Relaxed structures: P6/mmm ScB2(10-11) on P2/c ZnWO4(010)

3 cells of ScB2(10-11) on 2 of ZnWO4(010), with [01-1-1] along [101]; the film is strained by +4.8% and +3.8% in the plane and −1.1% along its normal. The learned potential PET-MAD placed the film on the substrate, for up to three pairs of terminations. DFT then relaxed up to 6 Å on each side of the interface, with the rest of the substrate held and the rest of the film rigid, and the same atoms of each slab alone.

The interface (36 B, 64 O, 18 Sc, 16 W and 16 Zn atoms), relaxed in r2SCAN+rVV10:
150
Lattice="-4.6198 4.9081 0 -4.7022 -4.9081 0 0 0 48" pbc="T T F"
O -5.881 -2.124 7.014
O -8.133 -0.32 7.014
O -3.472 -0.32 7.014
O -5.84 2.785 7.014
Zn -4.698 -3.673 7.549
Zn -4.657 1.235 7.549
W -7.008 -1.222 8.059
W -2.347 -1.222 8.059
O -3.389 -2.722 8.587
O -5.961 0.275 8.587
O -1.3 0.275 8.587
O -3.348 2.187 8.587
O -5.997 -2.158 9.766
O -8.012 -0.292 9.763
O -3.351 -0.292 9.763
O -5.956 2.75 9.766
W -6.982 1.228 10.235
W -2.321 1.228 10.235
Zn -4.673 -1.226 10.98
Zn -4.631 3.682 10.98
O -3.556 -2.929 11.332
O -5.792 0.475 11.333
O -1.131 0.474 11.333
O -3.515 1.979 11.332
O -5.811 -1.978 12.709
O -8.192 -0.476 12.709
O -3.531 -0.476 12.709
O -5.77 2.93 12.709
Zn -4.692 -3.681 13.028
Zn -4.651 1.227 13.028
W -7.002 -1.227 13.82
W -2.341 -1.227 13.82
O -3.368 -2.77 14.26
O -5.975 0.316 14.26
O -1.314 0.316 14.26
O -3.327 2.138 14.26
O -5.995 -2.138 15.459
O -8.008 -0.316 15.459
O -3.347 -0.316 15.459
O -5.954 2.77 15.459
W -6.981 1.227 15.899
W -2.32 1.227 15.899
Zn -4.671 -1.227 16.691
Zn -4.63 3.681 16.691
O -3.552 -2.93 17.01
O -5.791 0.476 17.01
O -1.13 0.476 17.01
O -3.511 1.978 17.01
O -5.811 -1.978 18.398
O -8.192 -0.476 18.398
O -3.531 -0.476 18.398
O -5.77 2.93 18.398
Zn -4.692 -3.681 18.717
Zn -4.651 1.227 18.717
W -7.002 -1.227 19.509
W -2.341 -1.227 19.509
O -3.368 -2.77 19.949
O -5.975 0.316 19.949
O -1.314 0.316 19.949
O -3.327 2.138 19.949
O -5.995 -2.138 21.148
O -8.008 -0.316 21.148
O -3.347 -0.316 21.148
O -5.954 2.77 21.148
W -6.981 1.227 21.588
W -2.32 1.227 21.588
Zn -4.671 -1.227 22.38
Zn -4.63 3.681 22.38
O -3.552 -2.93 22.699
O -5.791 0.476 22.699
O -1.13 0.476 22.699
O -3.511 1.978 22.699
O -3.513 -0.444 24.041
O -8.182 -0.469 24.059
O -5.763 2.937 24.08
O -5.8 -1.96 24.182
Zn -4.684 -3.65 24.378
Zn -4.642 1.244 24.366
W -7.064 -1.204 25.232
W -2.346 -1.192 25.163
O -3.352 -2.729 25.638
O -5.931 0.349 25.624
O -1.303 0.34 25.637
O -3.349 2.167 25.69
O -8.007 -0.206 26.739
O -3.367 -0.409 26.805
O -5.824 2.84 26.814
O -6.027 -2.148 27.023
W -6.822 1.321 27.146
W -2.289 1.147 27.227
Zn -4.629 -1.201 28.139
Zn -4.309 3.88 28.152
O -5.822 0.344 28.288
O -1.227 0.326 28.501
O -3.098 -2.856 28.698
O -3.387 1.34 28.737
B -3.86 -2.622 29.952
B -3.821 0.855 30.006
Sc -6.468 -2.606 30.214
Sc -6.454 0.699 30.241
B -3.779 3.971 30.153
Sc -1.638 -0.855 30.262
B -4.329 -0.912 30.503
B -4.362 -4.191 30.752
B -4.375 2.414 30.802
B -5.512 -0.917 31.98
B -0.872 0.748 32.045
B -5.551 2.37 32.071
Sc -3.48 -2.513 32.379
Sc -8.127 -0.902 32.435
Sc -3.466 0.718 32.378
B -6.128 -2.538 32.722
B -6.094 0.732 32.746
B -1.467 -0.894 32.772
B -2.608 -0.887 34.167
B -7.242 0.735 34.164
B -2.559 2.378 34.164
Sc -5.248 -4.164 34.511
Sc -5.215 -0.897 34.494
Sc -5.192 2.374 34.524
B -3.195 -2.53 34.876
B -7.842 -0.894 34.876
B -3.167 0.742 34.876
B -4.346 -2.529 36.289
B -4.318 0.743 36.289
B -4.291 4.015 36.289
Sc -2.273 -0.891 36.65
Sc -6.921 0.745 36.65
Sc -2.246 2.381 36.65
B -4.937 -4.165 37
B -4.909 -0.892 37
B -4.882 2.38 37
B -6.036 -0.89 38.437
B -1.362 0.746 38.437
B -6.009 2.382 38.437
Sc -4.006 -2.527 38.722
Sc -3.979 0.745 38.722
Sc -3.951 4.017 38.722
B -6.599 -2.526 39.149
B -1.924 -0.89 39.149
B -6.571 0.746 39.149
B -3.14 -0.889 40.602
B -7.788 0.747 40.602
B -3.113 2.383 40.602
Sc -5.722 -0.886 40.922
Sc -1.048 0.75 40.922
Sc -5.695 2.387 40.922
B -3.715 -2.526 41.038
B -8.362 -0.89 41.038
B -3.687 0.746 41.038

The strained slab of P6/mmm ScB2(10-11) alone (36 B and 18 Sc atoms), relaxed in r2SCAN+rVV10:
54
Lattice="-4.6198 4.9081 0 -4.7022 -4.9081 0 0 0 24" pbc="T T F"
B -3.818 -2.48 6.541
B -8.465 -0.844 6.541
B -3.79 0.793 6.541
Sc -6.448 -2.48 6.655
Sc -1.773 -0.844 6.655
Sc -6.42 0.792 6.655
B -4.391 -4.114 6.995
B -4.364 -0.842 6.994
B -4.337 2.43 6.995
B -5.583 -0.841 8.428
B -0.909 0.796 8.429
B -5.556 2.432 8.429
Sc -3.508 -2.476 8.844
Sc -8.155 -0.84 8.844
Sc -3.481 0.796 8.844
B -6.143 -2.477 9.15
B -1.468 -0.841 9.15
B -6.116 0.795 9.15
B -2.608 -0.838 10.574
B -7.256 0.798 10.574
B -2.581 2.434 10.574
Sc -5.249 -4.111 10.91
Sc -5.222 -0.839 10.91
Sc -5.194 2.433 10.91
B -3.192 -2.475 11.293
B -7.839 -0.839 11.293
B -3.164 0.797 11.293
B -4.343 -2.473 12.706
B -4.316 0.799 12.706
B -4.288 4.071 12.706
Sc -6.945 -2.471 13.067
Sc -2.271 -0.835 13.067
Sc -6.918 0.801 13.067
B -4.934 -4.109 13.417
B -4.907 -0.837 13.417
B -4.879 2.435 13.417
B -6.034 -0.834 14.854
B -1.359 0.802 14.854
B -6.006 2.438 14.854
Sc -4.004 -2.471 15.14
Sc -3.976 0.801 15.14
Sc -3.949 4.073 15.14
B -6.596 -2.471 15.566
B -1.921 -0.835 15.566
B -6.569 0.801 15.566
B -3.138 -0.833 17.019
B -7.785 0.803 17.019
B -3.11 2.439 17.019
Sc -5.72 -0.83 17.339
Sc -1.045 0.806 17.339
Sc -5.692 2.442 17.339
B -3.712 -2.47 17.456
B -8.36 -0.834 17.456
B -3.685 0.802 17.456
